Relaxed structures from a DFT study of these cases:
- a 2-atom Mo cluster on monolayer 1T-SnS2
- a single Mo adatom on monolayer 1T-SnS2
- a 3-atom Mo cluster on monolayer 1T-SnS2
- a 4-atom Mo cluster on monolayer 1T-SnS2
- a 5-atom Mo cluster on monolayer 1T-SnS2
- a 6-atom Mo cluster on monolayer 1T-SnS2

They can include metastable forms and reference structures, such as a clean host or a free molecule. Learned potentials proposed many of the starting structures, and made any amorphous part.

A slab (MoS32Sn16, net moment 3.9 μB), relaxed in r2SCAN+rVV10:
49
Lattice="14.6212 0 0 7.3106 12.6623 0 0 0 21.4" pbc="T T F"
S 3.654 2.269 1.832
S 9.002 11.528 1.835
S 12.931 11.527 1.832
S 7.327 2.12 2.013
S 10.966 2.115 2.013
S 14.605 2.119 2.016
S 5.492 5.29 2.009
S 9.142 5.274 2.013
S 12.79 5.274 2.015
S 16.439 5.287 2.012
S 7.304 8.428 2.01
S 10.966 8.423 2.016
S 14.626 8.427 2.012
S 18.276 8.441 2.011
S 16.465 11.608 2.009
S 20.089 11.608 2.01
Sn 3.657 0.001 2.707
Sn 7.356 0.005 3.475
Sn 10.966 0.01 3.486
Sn 14.576 0.005 3.48
Sn 5.51 3.203 3.475
Sn 9.151 3.173 3.49
Sn 12.781 3.172 3.492
Sn 16.422 3.2 3.48
Sn 7.319 6.327 3.485
Sn 10.966 6.317 3.492
Sn 14.612 6.326 3.489
Sn 18.276 6.337 3.485
Sn 9.12 9.456 3.479
Sn 12.81 9.456 3.48
Sn 16.453 9.493 3.485
Sn 20.098 9.493 3.485
S 3.657 4.207 4.942
S 5.485 7.385 4.95
S 7.319 10.557 4.943
S 14.61 10.56 4.943
S 9.171 1.062 4.958
S 12.759 1.061 4.96
S 7.333 4.246 4.958
S 10.965 4.22 4.966
S 14.599 4.245 4.962
S 9.126 7.354 4.96
S 12.804 7.355 4.962
S 16.448 7.386 4.952
S 18.276 10.554 4.95
S 1.651 1.154 5.113
S 5.667 1.162 5.113
S 10.963 10.349 5.113
Mo 3.661 0.003 5.329

A slab (MoS32Sn16, net moment 2.5 μB), relaxed in PBEsol:
49
Lattice="14.5828 0 0 7.2914 12.629 0 0 0 21.3437" pbc="T T F"
S 3.646 2.256 1.817
S 8.984 11.501 1.817
S 12.892 11.501 1.817
S 7.313 2.117 1.995
S 10.937 2.106 2.008
S 14.562 2.118 1.997
S 5.483 5.286 1.979
S 9.115 5.262 2.008
S 12.759 5.262 2.01
S 16.39 5.285 1.982
S 7.279 8.395 1.979
S 10.938 8.395 1.997
S 14.595 8.395 1.982
S 18.228 8.419 1.982
S 16.433 11.577 1.979
S 20.024 11.578 1.979
Sn 3.646 0 2.727
Sn 5.494 3.211 3.446
Sn 16.381 3.209 3.45
Sn 9.08 9.423 3.448
Sn 14.642 12.624 3.446
Sn 21.815 12.624 3.447
Sn 10.937 0.008 3.479
Sn 9.128 3.165 3.497
Sn 12.746 3.165 3.498
Sn 7.299 6.31 3.48
Sn 10.937 6.299 3.499
Sn 14.575 6.31 3.483
Sn 18.228 6.324 3.467
Sn 12.793 9.424 3.45
Sn 16.414 9.467 3.467
Sn 20.043 9.467 3.466
S 3.647 4.2 4.935
S 5.472 7.365 4.945
S 16.402 7.365 4.947
S 7.298 10.528 4.934
S 14.576 10.53 4.935
S 18.229 10.528 4.945
S 9.139 1.051 4.966
S 12.733 1.051 4.967
S 7.302 4.232 4.966
S 10.937 4.209 4.986
S 14.572 4.231 4.969
S 9.1 7.344 4.968
S 12.773 7.346 4.97
S 1.688 1.124 5.14
S 5.608 1.132 5.14
S 10.932 10.373 5.139
Mo 3.649 0.003 5.332

A slab (MoS32Sn16, net moment 2.5 μB), relaxed in rev-vdW-DF2:
49
Lattice="14.7316 0 0 7.3658 12.7579 0 0 0 21.5616" pbc="T T F"
S 3.684 2.276 1.829
S 9.079 11.621 1.829
S 13.02 11.621 1.829
S 7.388 2.139 2.017
S 11.049 2.128 2.033
S 14.709 2.14 2.018
S 5.539 5.342 2.002
S 9.208 5.315 2.034
S 12.89 5.316 2.036
S 16.558 5.341 2.005
S 7.351 8.48 2.002
S 11.049 8.479 2.018
S 14.746 8.479 2.005
S 18.414 8.505 2.005
S 16.603 11.694 2.001
S 20.226 11.694 2.002
Sn 3.683 0 2.737
Sn 11.049 0.008 3.515
Sn 5.549 3.248 3.479
Sn 9.221 3.197 3.533
Sn 12.877 3.197 3.534
Sn 16.549 3.246 3.483
Sn 7.373 6.375 3.515
Sn 11.049 6.364 3.535
Sn 14.725 6.375 3.519
Sn 18.414 6.391 3.502
Sn 9.169 9.518 3.481
Sn 12.927 9.519 3.483
Sn 16.583 9.562 3.501
Sn 20.246 9.563 3.501
Sn 14.794 12.75 3.479
Sn 22.035 12.75 3.48
S 9.233 1.061 5.013
S 12.862 1.062 5.015
S 3.685 4.249 4.983
S 7.377 4.276 5.014
S 11.048 4.252 5.031
S 14.719 4.276 5.017
S 5.527 7.441 4.992
S 9.192 7.419 5.015
S 12.904 7.42 5.017
S 16.571 7.441 4.994
S 7.367 10.633 4.981
S 14.73 10.635 4.982
S 18.415 10.634 4.991
S 1.716 1.129 5.213
S 5.655 1.138 5.211
S 11.044 10.491 5.212
Mo 3.687 0.003 5.368

A slab (Mo2S32Sn16), relaxed in r2SCAN+rVV10:
50
Lattice="14.6212 0 0 7.3106 12.6623 0 0 0 21.4" pbc="T T F"
S 11.063 2.022 1.945
S 12.818 5.299 1.918
S 9.135 5.356 1.887
S 14.659 8.444 1.873
S 10.91 8.524 1.907
S 12.703 11.636 1.903
S 3.663 2.109 2.012
S 7.27 2.102 1.966
S 5.537 5.234 2.025
S 16.492 5.263 1.969
S 7.338 8.419 2.012
S 18.314 8.419 1.966
S 16.427 11.615 1.959
S 20.061 11.55 2.035
S 14.618 2.178 2.056
S 9.034 11.658 2.143
Sn 9.204 3.164 3.021
Sn 11.026 6.447 3.334
Sn 12.799 9.51 3.322
Sn 12.883 3.237 3.446
Sn 3.66 6.33 3.447
Sn 14.662 6.351 3.385
Sn 16.46 9.457 3.391
Sn 18.281 12.521 3.446
Sn 14.518 12.598 3.355
Sn 3.597 0.008 3.512
Sn 1.833 3.163 3.497
Sn 5.418 3.155 3.516
Sn 7.301 6.345 3.497
Sn 5.515 9.478 3.48
Sn 9.111 9.522 3.512
Sn 14.601 0.005 3.827
S 12.856 7.494 4.812
S 14.584 10.5 4.813
S 5.511 1.019 4.908
S 3.637 4.25 4.946
S 14.698 4.287 4.937
S 9.197 7.307 4.913
S 5.473 7.371 4.93
S 16.432 7.404 4.893
S 11.002 10.521 4.904
S 18.291 10.457 4.937
S 2.058 1.186 5.099
S 11.476 4.641 5.083
S 7.332 10.283 5.093
S 8.992 0.388 5.174
S 12.234 1.357 5.196
S 7.056 4.308 5.168
Mo 9.37 3.869 5.58
Mo 10.178 1.963 6.274

A slab (Mo2S32Sn16, net moment 2 μB), relaxed in r2SCAN+rVV10:
50
Lattice="14.6212 0 0 7.3106 12.6623 0 0 0 21.4" pbc="T T F"
S 11.1 8.375 1.705
S 9.126 5.196 1.895
S 7.172 8.437 1.886
S 12.856 11.659 1.915
S 9.096 11.762 1.897
S 3.635 2.145 1.994
S 7.328 2.103 1.962
S 10.996 2.083 2.027
S 5.413 5.256 1.975
S 12.82 5.25 2.008
S 16.445 5.264 2.045
S 14.652 8.425 2.012
S 16.492 11.603 2.016
S 14.613 2.092 2.086
S 18.285 8.447 2.064
S 20.141 11.591 2.128
Sn 9.201 9.476 2.761
Sn 10.921 6.279 3.311
Sn 7.341 0.013 3.445
Sn 3.701 0.056 3.416
Sn 9.138 3.142 3.44
Sn 5.495 3.151 3.449
Sn 7.25 6.246 3.39
Sn 12.846 9.562 3.355
Sn 10.968 -0.001 3.54
Sn 12.782 3.158 3.523
Sn 16.438 3.163 3.53
Sn 14.649 6.309 3.504
Sn 18.261 6.329 3.52
Sn 16.458 9.511 3.508
Sn 14.612 0.014 3.612
Sn 20.079 9.486 3.582
S 5.533 1.095 4.915
S 9.127 1.07 4.948
S 7.3 4.155 4.912
S 10.941 4.23 4.917
S 14.649 10.573 4.922
S 1.854 1.05 4.986
S 12.776 1.094 5.03
S 3.666 4.209 4.955
S 14.605 4.223 4.999
S 5.472 7.362 4.972
S 16.439 7.393 4.99
S 12.58 7.478 4.966
S 18.238 10.542 5.008
S 9.123 7.149 5.083
S 11.242 10.763 5.064
S 7.132 10.607 5.198
Mo 9.324 9.508 5.441
Mo 10.801 8.186 6.518

A slab (Mo2S32Sn16), relaxed in r2SCAN+rVV10:
50
Lattice="14.6212 0 0 7.3106 12.6623 0 0 0 21.4" pbc="T T F"
S 11.147 2.012 1.799
S 9.123 5.521 1.832
S 7.152 2.008 1.853
S 3.647 2.102 2.03
S 14.646 2.099 2.028
S 5.475 5.291 2.043
S 12.828 5.301 2.002
S 16.462 5.291 2.02
S 7.297 8.436 2.034
S 10.965 8.448 2.011
S 14.633 8.442 2.006
S 18.276 8.438 2.02
S 9.128 11.605 2.024
S 12.739 11.575 1.981
S 16.434 11.618 2.016
S 20.139 11.579 2.001
Sn 9.166 3.196 2.721
Sn 14.529 12.59 3.41
Sn 18.339 12.626 3.408
Sn 5.451 3.168 3.497
Sn 12.839 3.177 3.47
Sn 16.453 3.177 3.498
Sn 7.294 6.347 3.511
Sn 14.635 6.337 3.488
Sn 18.265 6.337 3.507
Sn 10.989 6.358 3.465
Sn 5.482 9.481 3.5
Sn 9.13 9.492 3.497
Sn 12.787 9.471 3.478
Sn 16.449 9.481 3.484
Sn 7.321 12.657 3.509
Sn 10.937 12.652 3.495
S 5.5 1.024 4.939
S 14.598 10.541 4.934
S 18.277 10.555 4.941
S 9.138 0.857 5
S 1.827 1.049 4.975
S 12.76 1.042 4.953
S 3.623 4.222 4.973
S 14.663 4.234 4.963
S 5.452 7.405 4.982
S 9.14 7.366 4.953
S 12.822 7.412 4.957
S 16.444 7.39 4.97
S 10.965 10.549 4.956
S 7.308 10.556 4.972
S 7.108 4.324 5.14
S 11.198 4.379 5.124
Mo 9.197 3.188 5.46
Mo 9.587 1.732 7.154

A slab (Mo2S32Sn16, net moment 1.5 μB), relaxed in r2SCAN+rVV10:
50
Lattice="14.6212 0 0 7.3106 12.6623 0 0 0 21.4" pbc="T T F"
S 11.109 8.37 1.71
S 9.112 5.202 1.895
S 7.187 8.43 1.894
S 12.853 11.66 1.93
S 9.099 11.754 1.901
S 3.633 2.148 1.985
S 7.321 2.098 1.961
S 10.99 2.082 2.018
S 12.817 5.248 1.998
S 5.404 5.257 1.967
S 16.439 5.274 2.038
S 14.651 8.44 2.026
S 16.488 11.6 2.024
S 14.614 2.088 2.073
S 18.288 8.445 2.069
S 20.145 11.585 2.121
Sn 9.216 9.47 2.773
Sn 10.921 6.274 3.303
Sn 3.699 0.064 3.419
Sn 9.136 3.141 3.438
Sn 5.488 3.153 3.442
Sn 7.237 6.244 3.389
Sn 12.841 9.569 3.385
Sn 7.34 0.016 3.456
Sn 12.782 3.156 3.508
Sn 16.434 3.168 3.517
Sn 14.648 6.315 3.503
Sn 18.256 6.331 3.517
Sn 16.462 9.51 3.518
Sn 18.281 12.659 3.535
Sn 14.616 0.009 3.602
Sn 20.089 9.487 3.59
S 5.526 1.104 4.917
S 7.292 4.159 4.908
S 10.942 4.224 4.905
S 14.655 10.58 4.94
S 1.854 1.059 4.976
S 9.129 1.073 4.951
S 12.776 1.094 5.016
S 3.661 4.21 4.95
S 14.602 4.215 4.992
S 5.481 7.354 4.974
S 16.45 7.395 4.996
S 12.577 7.468 4.978
S 18.245 10.544 5.014
S 9.13 7.108 5.087
S 11.222 10.783 5.071
S 7.153 10.618 5.188
Mo 9.339 9.476 5.453
Mo 10.789 8.127 6.521

A slab (Mo2S32Sn16, net moment 1.5 μB), relaxed in r2SCAN+rVV10:
50
Lattice="14.6212 0 0 7.3106 12.6623 0 0 0 21.4" pbc="T T F"
S 7.437 2.016 1.696
S 3.507 2.068 1.903
S 9.186 5.343 1.888
S 5.434 5.385 1.898
S 12.778 11.528 1.929
S 11.005 2.099 1.995
S 12.835 5.268 2.019
S 10.983 8.439 1.96
S 14.651 8.409 2.026
S 7.288 8.526 1.964
S 9.094 11.608 1.986
S 16.469 11.582 2.028
S 20.101 11.619 2.038
S 14.636 2.128 2.077
S 16.491 5.253 2.127
S 18.278 8.431 2.072
Sn 5.545 3.105 2.774
Sn 9.16 3.231 3.285
Sn 10.987 6.346 3.435
Sn 7.351 6.445 3.381
Sn 9.153 9.499 3.443
Sn 10.933 12.592 3.417
Sn 14.584 12.584 3.383
Sn 14.61 0.012 3.521
Sn 12.793 3.182 3.511
Sn 14.628 6.328 3.541
Sn 12.797 9.463 3.455
Sn 16.444 9.477 3.523
Sn 20.094 9.517 3.519
Sn 18.304 12.648 3.504
Sn 16.437 3.166 3.608
Sn 18.281 6.349 3.594
S 10.941 4.239 4.899
S 9.183 7.432 4.906
S 10.947 10.489 4.917
S 14.615 10.506 4.941
S 1.838 1.029 4.978
S 12.783 1.077 4.996
S 8.956 1.211 4.976
S 14.578 4.216 5.022
S 5.515 7.408 4.974
S 12.774 7.385 4.952
S 16.444 7.415 5.02
S 7.324 10.553 4.952
S 18.269 10.55 4.998
S 5.406 0.71 5.072
S 7.537 4.373 5.07
S 3.532 4.319 5.188
Mo 5.612 2.989 5.456
Mo 7.508 2.446 6.517

A slab (Mo2S32Sn16, net moment 0.4 μB), relaxed in r2SCAN+rVV10:
50
Lattice="14.6212 0 0 7.3106 12.6623 0 0 0 21.4" pbc="T T F"
S 11.145 2.018 1.801
S 9.128 5.522 1.825
S 7.152 2.009 1.851
S 3.644 2.101 2.031
S 14.648 2.098 2.027
S 5.475 5.287 2.036
S 12.827 5.303 1.999
S 16.461 5.286 2.019
S 7.292 8.443 2.034
S 14.628 8.443 2.008
S 18.277 8.439 2.021
S 10.967 8.451 2.011
S 9.126 11.604 2.026
S 12.739 11.569 1.982
S 16.433 11.618 2.012
S 20.139 11.576 2.002
Sn 9.163 3.201 2.727
Sn 14.529 12.592 3.41
Sn 18.337 12.627 3.408
Sn 1.833 3.175 3.497
Sn 5.453 3.166 3.499
Sn 12.839 3.179 3.467
Sn 7.296 6.346 3.506
Sn 14.637 6.337 3.486
Sn 18.268 6.334 3.505
Sn 10.989 6.356 3.463
Sn 5.48 9.481 3.502
Sn 9.13 9.492 3.499
Sn 12.786 9.472 3.481
Sn 16.448 9.483 3.483
Sn 7.321 12.658 3.511
Sn 10.939 12.652 3.496
S 5.5 1.024 4.942
S 14.598 10.54 4.938
S 18.278 10.553 4.941
S 9.139 0.86 5.002
S 12.762 1.048 4.953
S 1.829 1.05 4.976
S 3.622 4.22 4.974
S 14.665 4.231 4.96
S 5.457 7.406 4.978
S 9.144 7.365 4.954
S 12.822 7.409 4.956
S 16.446 7.391 4.967
S 10.964 10.548 4.959
S 7.304 10.553 4.973
S 7.106 4.33 5.147
S 11.201 4.375 5.125
Mo 9.196 3.19 5.467
Mo 9.604 1.73 7.155

A slab (Mo2S32Sn16), relaxed in r2SCAN+rVV10:
50
Lattice="14.6212 0 0 7.3106 12.6623 0 0 0 21.4" pbc="T T F"
S 20.295 11.718 1.447
S 10.945 2.201 1.921
S 14.692 2.183 1.927
S 7.379 8.377 1.921
S 9.237 11.632 1.927
S 3.744 2.162 1.999
S 12.756 5.264 1.978
S 16.5 5.298 2
S 10.937 8.416 1.978
S 14.606 8.433 2.025
S 18.099 8.399 1.955
S 16.323 11.475 1.955
S 12.838 11.64 2
S 7.351 2.106 2.114
S 9.091 5.249 2.124
S 5.499 5.313 2.115
Sn 20.067 9.618 2.785
Sn 18.363 12.57 2.786
Sn 0.151 0.087 3.345
Sn 3.722 0.034 3.449
Sn 1.891 3.207 3.449
Sn 12.829 3.17 3.435
Sn 14.594 6.287 3.435
Sn 9.16 9.525 3.436
Sn 12.742 9.495 3.434
Sn 10.938 6.315 3.495
Sn 9.139 3.124 3.622
Sn 5.503 3.178 3.56
Sn 18.274 6.347 3.576
Sn 7.275 6.354 3.623
Sn 16.338 9.433 3.627
Sn 14.634 12.653 3.576
S 1.95 1.125 4.889
S 14.636 4.216 4.905
S 12.759 7.366 4.912
S 10.97 10.568 4.905
S 9.174 0.984 5.032
S 5.492 1.055 4.995
S 13.07 1.143 4.997
S 3.659 4.229 4.995
S 11.01 4.187 4.967
S 16.341 7.246 4.977
S 9.131 7.441 4.967
S 5.439 7.453 5.033
S 14.446 10.529 4.977
S 7.525 10.747 4.997
S 7.309 4.22 5.061
Mo 19.918 10.139 5.375
Mo 18.74 12.179 5.375
S 17.537 10.125 5.742

A slab (Mo2S32Sn16, net moment 0.5 μB), relaxed in PBEsol:
50
Lattice="14.5828 0 0 7.2914 12.629 0 0 0 21.3437" pbc="T T F"
S 7.39 1.907 1.601
S 9.148 5.353 1.842
S 3.464 2.077 1.876
S 5.447 5.351 1.863
S 10.97 8.411 1.942
S 7.263 8.551 1.886
S 12.758 11.472 1.903
S 9.056 11.581 1.931
S 10.985 2.109 1.982
S 12.827 5.251 2.025
S 14.632 8.372 2.034
S 16.421 11.529 2.011
S 20.042 11.603 2.018
S 14.613 2.146 2.079
S 18.245 8.401 2.063
S 16.472 5.207 2.157
Sn 5.565 3.053 2.709
Sn 9.109 3.225 3.243
Sn 7.328 6.473 3.257
Sn 10.896 12.557 3.342
Sn 10.97 6.321 3.429
Sn 9.135 9.482 3.405
Sn 14.551 12.541 3.361
Sn 14.572 0.024 3.508
Sn 12.757 3.174 3.534
Sn 12.775 9.433 3.457
Sn 16.411 9.454 3.538
Sn 20.044 9.507 3.493
Sn 18.268 12.615 3.506
Sn 1.822 3.142 3.636
Sn 3.67 6.345 3.617
Sn 14.607 6.309 3.572
S 10.911 4.252 4.909
S 5.583 7.403 4.944
S 9.112 7.383 4.86
S 7.311 10.52 4.927
S 10.916 10.471 4.897
S 5.338 0.691 5.038
S 1.849 0.999 4.973
S 12.78 1.083 5.021
S 12.735 7.375 4.967
S 14.572 10.479 4.956
S 18.247 10.48 5.017
S 8.704 1.357 5.079
S 14.564 4.201 5.055
S 7.464 4.346 5.117
S 16.414 7.405 5.056
S 3.558 4.305 5.293
Mo 5.524 2.95 5.383
Mo 7.396 2.551 6.515

A slab (Mo2S32Sn16), relaxed in rev-vdW-DF2:
50
Lattice="14.7316 0 0 7.3658 12.7579 0 0 0 21.5616" pbc="T T F"
S 7.458 1.969 1.64
S 5.295 5.404 1.73
S 3.494 2.099 1.898
S 9.406 5.315 1.853
S 7.372 8.605 1.931
S 12.914 11.601 1.924
S 20.344 11.649 1.925
S 11.071 2.107 2.04
S 11.097 8.486 1.975
S 9.176 11.665 1.955
S 16.586 11.708 2.036
S 14.747 2.152 2.091
S 12.979 5.308 2.074
S 14.782 8.465 2.054
S 18.402 8.521 2.057
S 16.625 5.267 2.204
Sn 5.605 3.169 2.659
Sn 7.395 6.422 3.318
Sn 18.574 12.682 3.312
Sn 9.215 3.288 3.395
Sn 11.015 12.683 3.365
Sn 14.666 12.724 3.415
Sn 11.076 6.378 3.493
Sn 5.551 9.547 3.505
Sn 9.237 9.526 3.463
Sn 12.901 9.53 3.491
Sn 7.39 12.752 3.505
Sn 12.907 3.212 3.579
Sn 3.722 6.436 3.601
Sn 14.757 6.378 3.629
Sn 16.565 9.563 3.558
Sn 1.829 3.158 3.665
S 11.032 10.601 4.94
S 1.831 1.004 5.017
S 12.843 1.023 4.977
S 11.112 4.285 5.014
S 9.284 7.478 4.963
S 12.883 7.451 5.023
S 7.38 10.632 4.961
S 14.717 10.601 4.992
S 18.415 10.735 4.961
S 5.348 0.811 5.079
S 14.734 4.212 5.12
S 16.604 7.482 5.086
S 5.469 7.551 5.055
S 8.679 1.341 5.252
Mo 5.54 3.111 5.362
S 7.581 4.391 5.382
S 3.539 4.338 5.464
Mo 7.311 2.497 6.638

A slab (Mo2S32Sn16), relaxed in PBEsol:
50
Lattice="14.5828 0 0 7.2914 12.629 0 0 0 21.3437" pbc="T T F"
S 11.153 1.987 1.471
S 7.102 2.024 1.785
S 9.089 5.471 1.799
S 12.82 5.372 1.883
S 16.339 11.467 1.864
S 20.059 11.476 1.949
S 14.67 2.152 1.957
S 16.47 5.255 2.036
S 14.592 8.411 2.002
S 18.268 8.364 2.031
S 10.913 8.512 2
S 12.658 11.546 1.988
S 3.665 2.094 2.05
S 5.587 5.195 2.132
S 7.312 8.405 2.055
S 9.05 11.611 2.137
Sn 9.23 3.092 2.397
Sn 12.831 3.225 3.216
Sn 18.204 12.537 3.194
Sn 14.518 12.525 3.349
Sn 10.996 6.418 3.378
Sn 1.821 3.149 3.523
Sn 14.629 6.321 3.478
Sn 16.423 9.43 3.467
Sn 5.474 9.479 3.52
Sn 12.766 9.467 3.5
Sn 3.606 0.004 3.556
Sn 5.43 3.111 3.558
Sn 3.663 6.305 3.554
Sn 7.312 6.37 3.568
Sn 9.091 9.503 3.562
Sn 14.553 0.018 3.712
S 14.566 4.237 4.927
S 14.59 10.497 4.939
S 18.192 10.53 4.915
S 9.172 0.919 4.952
S 5.532 1.018 4.962
S 12.252 1.337 4.989
Mo 8.961 3.249 5.017
S 3.638 4.192 5.014
S 11.085 4.22 4.98
S 9.17 7.334 4.978
S 5.476 7.385 5.015
S 12.795 7.381 4.952
S 16.396 7.376 4.991
S 10.96 10.515 5.011
S 1.985 1.149 5.101
S 7.286 10.337 5.102
S 7.006 4.375 5.431
Mo 10.633 2.258 6.274

A slab (Mo2S32Sn16), relaxed in rev-vdW-DF2:
50
Lattice="14.7316 0 0 7.3658 12.7579 0 0 0 21.5616" pbc="T T F"
S 11.249 2.003 1.5
S 7.175 2.047 1.79
S 9.185 5.519 1.784
S 12.96 5.421 1.896
S 16.517 11.581 1.899
S 14.819 2.192 1.978
S 14.746 8.499 2.033
S 11.031 8.613 1.997
S 20.242 11.588 1.978
S 12.794 11.662 2.007
S 3.693 2.116 2.068
S 16.638 5.312 2.066
S 18.453 8.449 2.068
S 7.38 8.501 2.067
S 5.645 5.245 2.154
S 9.15 11.731 2.15
Sn 9.314 3.128 2.422
Sn 12.96 3.259 3.257
Sn 18.386 12.665 3.255
Sn 11.106 6.495 3.351
Sn 14.668 12.655 3.377
Sn 14.778 6.388 3.52
Sn 16.592 9.527 3.522
Sn 12.899 9.567 3.534
Sn 3.643 0.004 3.589
Sn 5.478 3.133 3.581
Sn 1.837 3.184 3.563
Sn 3.697 6.37 3.598
Sn 7.389 6.446 3.581
Sn 9.183 9.603 3.58
Sn 20.259 9.578 3.563
Sn 14.707 0.013 3.737
S 5.579 1.031 5.009
S 14.723 4.287 4.981
S 9.273 7.399 4.997
S 16.565 7.449 5.049
S 12.907 7.452 4.983
S 14.735 10.603 4.993
S 18.383 10.624 4.984
S 9.249 0.939 5.057
S 2.011 1.161 5.148
S 12.38 1.355 5.083
Mo 9.061 3.278 5.071
S 3.682 4.236 5.06
S 11.19 4.276 5.059
S 5.541 7.449 5.06
S 7.37 10.43 5.146
S 11.063 10.617 5.052
S 7.111 4.39 5.497
Mo 10.763 2.307 6.357

A slab (Mo3S32Sn16), relaxed in r2SCAN+rVV10:
51
Lattice="14.6212 0 0 7.3106 12.6623 0 0 0 21.4" pbc="T T F"
S 10.845 8.321 1.834
S 14.738 8.316 1.833
S 12.797 11.78 1.776
S 7.264 8.407 1.948
S 3.646 2.128 2.027
S 7.326 2.133 2.031
S 14.612 2.14 2.047
S 5.483 5.258 2.023
S 9.151 5.261 2.049
S 16.439 5.261 2.05
S 18.307 8.413 1.961
S 20.105 11.636 1.978
S 9.107 11.659 1.963
S 16.476 11.662 1.972
S 10.982 2.139 2.053
S 12.794 5.279 2.113
Sn 12.795 9.513 2.736
Sn 9.047 9.491 3.349
Sn 3.64 0.026 3.438
Sn 7.329 0.029 3.443
Sn 16.522 9.493 3.379
Sn 20.098 9.514 3.437
Sn 10.979 0.011 3.478
Sn 14.606 0.014 3.47
Sn 1.825 3.161 3.524
Sn 5.484 3.165 3.516
Sn 9.147 3.162 3.53
Sn 3.662 6.318 3.489
Sn 7.301 6.316 3.486
Sn 10.936 6.312 3.545
Sn 12.796 3.162 3.56
Sn 14.654 6.31 3.55
S 5.482 7.399 4.927
S 9.11 7.421 4.928
S 16.475 7.408 4.945
S 7.265 10.556 4.899
S 18.324 10.556 4.915
S 1.823 1.047 4.962
S 5.484 1.028 4.969
S 9.145 1.049 4.966
S 12.795 1.039 4.978
S 3.661 4.229 4.978
S 7.309 4.23 4.98
S 10.946 4.195 5.018
S 14.651 4.189 5.021
S 10.69 10.569 5.051
S 14.899 10.601 5.087
S 12.787 7.263 5.151
Mo 12.793 9.587 5.45
Mo 11.721 10.757 7.348
Mo 13.777 10.823 7.354

A slab (Mo3S32Sn16), relaxed in r2SCAN+rVV10:
51
Lattice="14.6212 0 0 7.3106 12.6623 0 0 0 21.4" pbc="T T F"
S 19.837 11.662 0.524
S 18.477 8.311 1.718
S 16.209 11.714 1.668
S 7.523 8.401 1.91
S 7.267 2.178 2.018
S 14.586 2.21 2.025
S 11.02 2.28 1.956
S 9.22 11.548 1.961
S 12.766 11.626 2.043
S 3.622 2.143 2.059
S 5.539 5.25 2.068
S 9.187 5.246 2.13
S 16.363 5.26 2.085
S 11.013 8.399 2.106
S 14.546 8.386 2.054
Sn 20.209 9.931 2.184
S 12.883 5.246 2.261
Sn 18.45 12.526 2.462
Sn 0.079 0.049 3.186
Sn 16.252 9.739 3.198
Sn 3.619 6.134 3.379
Sn 3.663 0.019 3.501
Sn 7.281 0.099 3.488
Sn 7.371 6.308 3.539
Sn 9.192 9.463 3.518
Sn 5.488 3.147 3.553
Sn 9.132 3.087 3.592
Sn 16.426 3.141 3.576
Sn 11.029 6.281 3.625
Sn 12.772 9.515 3.552
Sn 12.781 3.075 3.717
Sn 14.676 6.375 3.761
Mo 18.417 8.653 4.327
Mo 20.027 11.4 4.511
S 1.737 0.97 4.901
S 9.116 0.981 4.862
S 14.599 10.63 4.909
S 5.423 1.064 5.001
S 3.643 4.194 5.008
S 7.3 4.216 5.027
S 9.166 7.374 5.016
S 10.953 10.581 5.002
S 14.658 4.148 5.123
S 10.936 4.173 5.092
S 12.781 7.444 5.111
S 12.558 0.982 5.237
S 5.637 7.285 5.237
S 16.448 7.509 5.262
S 7.417 10.424 5.307
S 18.201 10.511 5.854
Mo 5.53 9.385 6.141

A slab (Mo3S32Sn16, net moment 0.5 μB), relaxed in r2SCAN+rVV10:
51
Lattice="14.6212 0 0 7.3106 12.6623 0 0 0 21.4" pbc="T T F"
S 10.968 8.563 1.727
S 9.012 5.175 1.872
S 12.914 5.167 1.855
S 16.544 5.224 1.914
S 7.231 8.45 1.926
S 14.677 8.466 1.921
S 3.67 2.114 2.026
S 5.487 5.243 1.994
S 18.277 8.462 1.967
S 16.439 11.64 2.05
S 20.084 11.642 2.035
S 9.139 11.677 2.011
S 7.32 2.09 2.097
S 10.96 2.109 2.101
S 14.597 2.109 2.066
S 12.781 11.634 2.063
Sn 10.96 6.341 2.793
Sn 14.764 6.297 3.29
Sn 9.071 9.504 3.315
Sn 3.687 6.344 3.431
Sn 7.259 6.323 3.449
Sn 12.836 9.488 3.381
Sn 14.593 0.009 3.521
Sn 3.643 0.064 3.494
Sn 1.831 3.158 3.49
Sn 5.49 3.159 3.531
Sn 16.472 9.511 3.46
Sn 20.085 9.511 3.459
Sn 7.326 -0.001 3.567
Sn 10.959 0.009 3.551
Sn 9.133 3.161 3.596
Sn 12.784 3.163 3.578
S 3.646 4.239 4.938
S 14.66 4.291 4.923
S 5.428 7.405 4.926
S 16.491 7.373 4.877
S 7.299 10.56 4.923
S 5.46 1.032 5.012
S 9.121 1.017 5.048
S 12.807 1.033 5.03
S 1.827 1.054 4.986
S 7.267 4.242 4.998
S 13.1 7.401 5.001
S 10.908 10.381 4.992
S 14.632 10.526 4.957
S 18.273 10.536 4.964
S 8.88 7.519 5.084
S 10.948 4.156 5.177
Mo 11.006 6.557 5.477
Mo 10.457 8.75 6.737
Mo 12.318 7.915 7.194
